Relaxed structures from a DFT study of these cases:
- an inhibitor layer of CF3C2H4SH (bound by CF3C2H4SH → C3H4SF3* + ½ H2) on bare Ru(0001)
- a full inhibitor layer of CF3C2H4SH (bound by CF3C2H4SH → C3H4SF3* + ½ H2) on bare Ru(0001)

They can include metastable forms and reference structures, such as a clean host or a free molecule. Learned potentials proposed many of the starting structures, and made any amorphous part.

A slab (C24F24H32Ru100S8), relaxed in r2SCAN+rVV10 with the first 50 atoms held:
188
Lattice="13.485 0 0 -6.7425 11.6784 0 0 0 25" pbc="T T F"
Ru 0 1.557 6
Ru 2.697 1.557 6
Ru 5.394 1.557 6
Ru 8.091 1.557 6
Ru 10.788 1.557 6
Ru -1.349 3.893 6
Ru 1.348 3.893 6
Ru 4.045 3.893 6
Ru 6.742 3.893 6
Ru 9.439 3.893 6
Ru -2.697 6.229 6
Ru 0 6.229 6
Ru 2.697 6.229 6
Ru 5.394 6.229 6
Ru 8.091 6.229 6
Ru -4.046 8.564 6
Ru -1.349 8.564 6
Ru 1.348 8.564 6
Ru 4.045 8.564 6
Ru 6.742 8.564 6
Ru -5.394 10.9 6
Ru -2.697 10.9 6
Ru 0 10.9 6
Ru 2.697 10.9 6
Ru 5.394 10.9 6
Ru 1.348 0.779 8.126
Ru 4.045 0.779 8.126
Ru 6.742 0.779 8.126
Ru 9.439 0.779 8.126
Ru 12.136 0.779 8.126
Ru 0 3.114 8.126
Ru 2.697 3.114 8.126
Ru 5.394 3.114 8.126
Ru 8.091 3.114 8.126
Ru 10.788 3.114 8.126
Ru -1.349 5.45 8.126
Ru 1.348 5.45 8.126
Ru 4.045 5.45 8.126
Ru 6.742 5.45 8.126
Ru 9.439 5.45 8.126
Ru -2.697 7.786 8.126
Ru 0 7.786 8.126
Ru 2.697 7.786 8.126
Ru 5.394 7.786 8.126
Ru 8.091 7.786 8.126
Ru -4.046 10.121 8.126
Ru -1.349 10.121 8.126
Ru 1.348 10.121 8.126
Ru 4.045 10.121 8.126
Ru 6.742 10.121 8.126
Ru 0.001 1.554 10.232
Ru 5.397 1.56 10.226
Ru 4.05 3.896 10.241
Ru 9.441 3.898 10.235
Ru -2.697 6.24 10.239
Ru 2.704 6.228 10.221
Ru 8.095 6.228 10.242
Ru 1.358 8.575 10.245
Ru 6.749 8.563 10.233
Ru -5.399 10.896 10.246
Ru 0.016 10.904 10.239
Ru 5.401 10.907 10.246
Ru 2.694 1.558 10.259
Ru 8.096 1.557 10.251
Ru 10.795 1.557 10.252
Ru -1.355 3.887 10.251
Ru 1.35 3.888 10.256
Ru 6.744 3.886 10.258
Ru 0.002 6.237 10.255
Ru 5.394 6.229 10.252
Ru -4.037 8.555 10.254
Ru -1.334 8.571 10.281
Ru 4.049 8.563 10.258
Ru -2.686 10.897 10.252
Ru 2.664 10.879 10.288
Ru 1.349 0.782 12.327
Ru 4.007 0.763 12.29
Ru 6.731 0.799 12.286
Ru 9.474 0.788 12.321
Ru 12.123 0.764 12.297
Ru 0.014 3.094 12.32
Ru 2.696 3.115 12.321
Ru 5.412 3.106 12.327
Ru 8.07 3.11 12.332
Ru 10.786 3.119 12.318
Ru 1.316 5.426 12.29
Ru 6.744 5.446 12.269
Ru -1.333 5.494 12.326
Ru 4.05 5.455 12.31
Ru 9.449 5.471 12.315
Ru -2.7 7.772 12.296
Ru -0.038 7.786 12.331
Ru 2.722 7.75 12.302
Ru 5.38 7.761 12.328
Ru 8.133 7.76 12.331
Ru -3.991 10.101 12.323
Ru -1.364 10.094 12.326
Ru 4.083 10.135 12.32
Ru 6.75 10.095 12.308
Ru 1.346 10.118 12.586
S 9.459 3.951 14.046
S 6.812 8.568 14.03
S 10.823 0.033 14.13
S 2.686 0.055 14.094
S 4.187 3.987 14.093
S 0.003 4.646 14.069
S 1.619 8.4 14.163
S -0.032 11.214 14.158
H 12.823 0.6 15.363
H 5.92 4.932 15.445
H 3.599 8.827 15.449
H 8.411 0.526 15.543
H 6.927 1.49 15.511
C 7.324 0.482 15.647
C 11.762 0.721 15.587
H 11.529 1.789 15.587
C 4.85 4.803 15.628
H 1.775 4.978 15.632
H 9.08 5.687 15.637
C 3.207 0.787 15.711
H 4.298 0.783 15.709
H 2.859 1.82 15.667
C 9.654 4.762 15.698
C 0.69 5.045 15.729
H 4.379 5.787 15.668
C 2.542 8.91 15.705
C 7.297 9.025 15.747
H -5.115 9.209 15.68
H -2.77 5.018 15.752
H 0.406 6.086 15.891
H 2.303 9.961 15.861
H 6.787 9.968 15.949
H 7.477 7.035 16.593
H 0.564 3.125 16.734
H 9.705 2.904 16.815
H 5.046 2.999 16.811
H 8.125 3.689 16.787
C 9.199 3.87 16.833
H -0.936 4.054 16.769
C 0.151 4.132 16.813
H 2.492 7.021 16.774
H 5.883 7.769 16.807
C 6.954 7.974 16.781
H -5.202 11.597 16.782
C 2.621 0.026 16.884
C 11.342 0.026 16.867
C 4.557 3.972 16.859
C 2.158 8.053 16.896
H 4.942 10.669 16.895
C 0.124 11.535 16.949
H 10.259 0.016 16.978
H 3.486 3.807 16.979
H 1.075 8.035 17.047
H -3.691 10.704 16.97
H -0.961 11.436 16.983
H 0.548 10.542 17.096
F -0.247 0.826 18.04
C 7.264 0.693 18.142
C 11.889 0.712 18.092
F 6.725 1.933 18.08
C 5.037 4.656 18.113
F 6.376 4.845 18.089
F 4.115 8.64 18.102
C 2.861 0.735 18.194
F 8.603 0.875 18.21
F 2.31 1.971 18.199
F 11.411 1.971 18.209
C 9.496 4.505 18.17
C 0.493 4.673 18.181
F 4.483 5.883 18.25
C 7.359 8.451 18.157
F -4.787 8.619 18.242
C 2.767 8.559 18.182
F 1.831 4.841 18.325
F 8.944 5.733 18.27
F 4.182 0.908 18.43
F -2.66 4.674 18.353
F -0.063 5.888 18.381
F 6.805 9.654 18.442
F 2.332 9.805 18.482
F 6.991 7.604 19.117
F 2.353 0.061 19.225
F 11.581 0.058 19.211
F 9.04 3.768 19.185
F 0.082 3.868 19.16
F 4.746 3.956 19.209
F 2.468 7.773 19.215
F 6.875 0.139 19.29
